Relaxed structures from a DFT study of gaseous Al(C5Me5)Me2; name: dimethyl(pentamethylcyclopentadienyl)aluminium

They can include metastable forms and fragments. An ion may have rearranged or come apart. Learned potentials proposed many of the starting structures.

The neutral form of Al(C5Me5)Me2 (1 Al, 12 C and 21 H atoms, singlet), relaxed in ωB97X-D3(BJ):
34
pbc="F F F"
Al 0.295 -0.535 0.907
C -0.893 -1.943 -1.862
C -0.53 -0.647 -1.198
C 0.759 -0.036 -1.222
C 1.964 -0.543 -1.968
C 0.67 1.209 -0.519
C 1.799 2.182 -0.333
C -0.641 1.325 0.006
C -1.151 2.46 0.852
C -1.385 0.162 -0.399
C -2.831 -0.127 -0.097
H -1.115 -1.785 -2.931
H -1.782 -2.397 -1.402
H -0.075 -2.675 -1.797
H 1.944 -0.218 -3.022
H 2.899 -0.167 -1.526
H 2.01 -1.643 -1.964
H 2.045 2.687 -1.282
H 2.714 1.684 0.024
H 1.539 2.96 0.4
H -1.386 3.342 0.234
H -0.411 2.766 1.606
H -2.07 2.181 1.388
H -3 -1.201 0.077
H -3.173 0.409 0.801
H -3.482 0.18 -0.932
C 1.215 0.258 2.462
H 0.571 0.144 3.354
H 2.132 -0.317 2.683
H 1.496 1.32 2.39
C 0.003 -2.456 1.262
H 0.192 -2.694 2.322
H 0.695 -3.081 0.668
H -1.015 -2.803 1.017

The cation of Al(C5Me5)Me2 (1 Al, 12 C and 21 H atoms, charge +1, doublet), relaxed in ωB97X-D3(BJ):
34
pbc="F F F"
Al 0.361 -0.602 1.059
C -0.922 -1.867 -1.922
C -0.502 -0.667 -1.156
C 0.817 -0.084 -1.152
C 2.003 -0.623 -1.902
C 0.722 1.145 -0.476
C 1.772 2.197 -0.366
C -0.652 1.272 0.075
C -1.122 2.454 0.859
C -1.377 0.146 -0.313
C -2.819 -0.171 -0.048
H -1.291 -1.544 -2.913
H -1.743 -2.403 -1.427
H -0.085 -2.556 -2.095
H 1.894 -0.437 -2.982
H 2.936 -0.146 -1.574
H 2.11 -1.709 -1.76
H 1.707 2.863 -1.245
H 2.782 1.765 -0.357
H 1.64 2.818 0.529
H -1.122 3.349 0.216
H -0.458 2.66 1.711
H -2.142 2.31 1.238
H -2.946 -1.204 0.308
H -3.25 0.504 0.703
H -3.407 -0.065 -0.973
C 1.173 0.346 2.548
H 0.428 0.419 3.361
H 1.998 -0.277 2.933
H 1.567 1.352 2.357
C 0.023 -2.517 1.16
H 0.312 -2.856 2.168
H 0.624 -3.086 0.432
H -1.032 -2.787 1.004

The anion of Al(C5Me5)Me2 (1 Al, 12 C and 21 H atoms, charge -1, doublet), relaxed in ωB97X-D3(BJ):
34
pbc="F F F"
Al -0.467 -0.778 1.664
C -0.514 -1.971 -1.614
C -0.262 -0.615 -1.009
C 0.856 0.187 -1.21
C 2.133 -0.197 -1.907
C 0.638 1.457 -0.565
C 1.688 2.532 -0.478
C -0.614 1.443 0.034
C -1.282 2.539 0.815
C -1.199 0.117 -0.159
C -2.701 -0.1 -0.225
H -0.763 -1.893 -2.689
H -1.351 -2.482 -1.118
H 0.363 -2.635 -1.527
H 2.39 0.511 -2.716
H 2.993 -0.211 -1.211
H 2.061 -1.199 -2.359
H 2.091 2.793 -1.474
H 2.545 2.208 0.142
H 1.292 3.457 -0.031
H -2.224 2.866 0.338
H -0.634 3.424 0.909
H -1.536 2.196 1.835
H -2.965 -1.167 -0.137
H -3.212 0.419 0.601
H -3.123 0.272 -1.179
C 1.414 -0.283 2.106
H 1.747 -0.848 2.997
H 2.093 -0.536 1.271
H 1.537 0.791 2.323
C -0.72 -2.772 1.634
H -0.593 -3.167 2.659
H 0.036 -3.268 0.993
H -1.718 -3.092 1.287
